Relaxed structures: Pnma Ni2Ge(100) on Pnma Ni2Si(100)

1 cell of Ni2Ge(100) on 1 of Ni2Si(100), with [010] along [010]; the film is strained by −2.3% and −2.4% in the plane and +2.9% along its normal. The learned potential PET-MAD placed the film on the substrate, for up to three pairs of terminations. DFT then relaxed up to 6 Å on each side of the interface, with the rest of the substrate held and the rest of the film rigid, and the same atoms of each slab alone.

The interface (10 Ge, 40 Ni and 10 Si atoms), relaxed in r2SCAN+rVV10:
60
Lattice="3.698 0 0 0 6.9961 0 0 0 38.4" pbc="T T F"
Ni 0.925 4.843 7.081
Ni 0.927 0.346 7.7
Si 0.927 2.627 7.734
Si 2.776 6.073 7.786
Ni 2.775 3.864 8.391
Ni 2.775 1.465 8.858
Ni 0.927 5.466 9.383
Ni 0.925 3.023 10.024
Si 0.927 0.732 10.062
Si 2.775 4.254 10.624
Ni 2.775 6.543 10.71
Ni 2.772 1.973 11.355
Ni 0.924 4.97 11.797
Ni 0.925 0.418 12.376
Si 0.925 2.7 12.563
Si 2.774 6.198 12.966
Ni 2.774 3.917 13.152
Ni 2.774 1.442 13.807
Ni 0.925 5.558 14.222
Ni 0.924 3.087 14.832
Si 0.924 0.797 15.029
Si 2.773 4.294 15.441
Ni 2.773 6.577 15.626
Ni 2.773 2.045 16.246
Ni 0.924 4.976 16.667
Ni 0.924 0.436 17.287
Si 0.924 2.719 17.455
Si 2.773 6.22 17.897
Ni 2.773 3.929 18.019
Ni 2.772 1.466 18.705
Ni 0.924 5.56 19.137
Ni 0.923 3.074 19.699
Ge 0.923 0.805 20.042
Ge 2.772 4.282 20.374
Ni 2.772 6.569 20.642
Ni 2.772 2.075 21.303
Ni 0.923 4.917 21.74
Ni 0.923 0.423 22.362
Ge 0.923 2.704 22.685
Ge 2.772 6.198 22.991
Ni 2.772 3.929 23.309
Ni 2.772 1.431 23.899
Ni 0.923 5.52 24.346
Ni 0.922 3.038 25.019
Ge 0.924 0.75 25.252
Ge 2.771 4.248 25.655
Ni 2.772 6.536 25.887
Ni 2.772 2.005 26.508
Ni 0.921 4.948 26.985
Ni 0.924 0.427 27.548
Ge 0.923 2.701 27.906
Ge 2.772 6.266 28.297
Ni 2.772 3.968 28.55
Ni 2.773 1.516 29.049
Ni 0.924 5.452 29.571
Ni 0.925 3.045 30.198
Ni 2.774 6.596 30.711
Ge 2.775 4.329 30.975
Ge 0.925 0.81 31.117
Ni 2.774 2.083 31.475

The strained slab of Pnma Ni2Ge(100) alone (10 Ge and 20 Ni atoms), relaxed in r2SCAN+rVV10:
30
Lattice="3.698 0 0 0 6.9961 0 0 0 25.6" pbc="T T F"
Ni 0.922 5.607 6.751
Ge 2.771 4.313 7.057
Ge 0.922 0.843 7.252
Ni 0.922 3.115 7.526
Ni 2.771 6.557 8.034
Ni 2.771 1.978 8.666
Ni 0.921 4.984 9.197
Ni 0.922 0.459 9.668
Ge 0.921 2.756 9.954
Ge 2.771 6.178 10.315
Ni 2.77 3.912 10.699
Ni 2.771 1.413 11.251
Ni 0.922 5.529 11.745
Ni 0.92 3.037 12.364
Ge 0.922 0.749 12.597
Ge 2.77 4.247 13
Ni 2.771 6.535 13.232
Ni 2.77 2.005 13.853
Ni 0.919 4.947 14.33
Ni 0.922 0.426 14.894
Ge 0.922 2.7 15.252
Ge 2.771 6.265 15.643
Ni 2.77 3.967 15.895
Ni 2.772 1.515 16.395
Ni 0.922 5.451 16.916
Ni 0.923 3.045 17.544
Ni 2.772 6.595 18.057
Ge 2.774 4.329 18.32
Ge 0.924 0.81 18.463
Ni 2.772 2.083 18.82

The interface (10 Ge, 40 Ni and 10 Si atoms), relaxed in r2SCAN+rVV10:
60
Lattice="3.698 0 0 0 6.9961 0 0 0 38.4" pbc="T T F"
Ni 2.776 1.722 6.946
Ni 0.926 4.984 7.231
Si 0.926 2.739 7.783
Si 2.776 6.193 7.877
Ni 0.926 0.436 7.996
Ni 2.776 3.917 8.487
Ni 2.775 1.501 9.264
Ni 0.927 5.511 9.588
Ni 0.925 3.04 10.149
Si 0.926 0.74 10.374
Si 2.775 4.264 10.755
Ni 2.775 6.542 11.008
Ni 2.772 2.028 11.631
Ni 0.925 4.943 12.018
Ni 0.925 0.418 12.647
Si 0.925 2.7 12.834
Si 2.773 6.18 13.239
Ni 2.773 3.904 13.452
Ni 2.773 1.43 14.057
Ni 0.924 5.52 14.465
Ni 0.924 3.051 15.108
Si 0.924 0.77 15.282
Si 2.772 4.248 15.737
Ni 2.773 6.545 15.854
Ni 2.772 2.001 16.536
Ni 0.923 4.971 16.92
Ni 0.923 0.436 17.536
Si 0.923 2.686 17.758
Si 2.771 6.235 18.122
Ni 2.772 3.905 18.256
Ni 0.922 5.689 19.353
Ge 0.921 0.978 20.007
Ni 0.921 3.236 19.957
Ge 2.77 4.453 20.585
Ni 2.77 6.754 20.753
Ni 2.77 2.19 21.411
Ni 0.921 5.134 21.918
Ni 0.921 0.642 22.403
Ge 0.921 2.9 22.781
Ge 2.77 6.43 23.107
Ni 2.77 4.136 23.425
Ni 2.77 1.641 24.016
Ni 0.921 5.757 24.466
Ni 0.92 3.269 25.132
Ge 0.921 0.982 25.364
Ge 2.769 4.48 25.767
Ni 2.77 6.767 25.999
Ni 2.769 2.237 26.62
Ni 0.919 5.179 27.097
Ni 0.921 0.658 27.661
Ge 0.921 2.933 28.019
Ge 2.77 6.498 28.41
Ni 2.769 4.199 28.662
Ni 2.771 1.748 29.162
Ni 0.921 5.684 29.683
Ni 0.923 3.277 30.311
Ni 2.772 6.827 30.824
Ge 2.773 4.561 31.087
Ge 0.923 1.042 31.23
Ni 2.772 2.315 31.587

The interface (10 Ge, 40 Ni and 10 Si atoms), relaxed in r2SCAN+rVV10:
60
Lattice="3.698 0 0 0 6.9961 0 0 0 38.4" pbc="T T F"
Ni 0.924 0.457 6.957
Si 0.925 2.733 7.042
Si 2.773 6.284 7.422
Ni 2.773 3.982 7.552
Ni 2.773 1.614 8.114
Ni 0.925 5.438 8.514
Si 0.926 0.747 9.275
Ni 0.925 3.05 9.314
Si 2.775 4.261 9.821
Ni 2.774 6.555 9.9
Ni 2.773 1.965 10.608
Ni 0.924 4.97 11.012
Ni 0.924 0.415 11.584
Si 0.925 2.7 11.791
Si 2.774 6.198 12.194
Ni 2.774 3.917 12.38
Ni 2.773 1.436 13.046
Ni 0.924 5.544 13.456
Ni 0.923 3.06 14.04
Si 0.924 0.801 14.259
Si 2.772 4.259 14.664
Ni 2.773 6.553 14.823
Ni 2.771 2.064 15.524
Ni 0.923 4.848 15.903
Ni 0.922 0.403 16.461
Si 0.922 2.63 16.892
Si 2.771 6.17 17.066
Ni 2.771 3.889 17.439
Ni 2.77 1.346 17.981
Ni 0.922 5.587 18.224
Ni 0.919 2.974 19.122
Ge 0.919 0.597 19.678
Ge 2.767 4.224 19.893
Ni 2.767 1.889 20.527
Ni 0.917 5.384 20.506
Ni 2.766 6.484 21.465
Ni 0.916 3.429 21.865
Ni 0.917 0.97 22.146
Ge 0.916 5.711 22.801
Ge 2.765 2.202 22.888
Ni 2.765 4.458 23.436
Ni 2.765 0.054 23.965
Ni 0.916 2.818 24.412
Ni 0.915 5.329 25.107
Ge 0.916 0.62 25.34
Ge 2.764 4.118 25.743
Ni 2.765 1.831 25.974
Ni 2.765 6.361 26.596
Ni 0.914 3.419 27.073
Ni 0.917 0.944 27.636
Ge 0.916 5.666 27.994
Ge 2.765 2.1 28.385
Ni 2.765 4.399 28.638
Ni 2.766 6.85 29.137
Ni 0.917 2.915 29.658
Ni 0.918 5.321 30.286
Ni 2.767 1.771 30.799
Ge 2.768 4.037 31.063
Ge 0.918 0.56 31.205
Ni 2.767 6.283 31.563
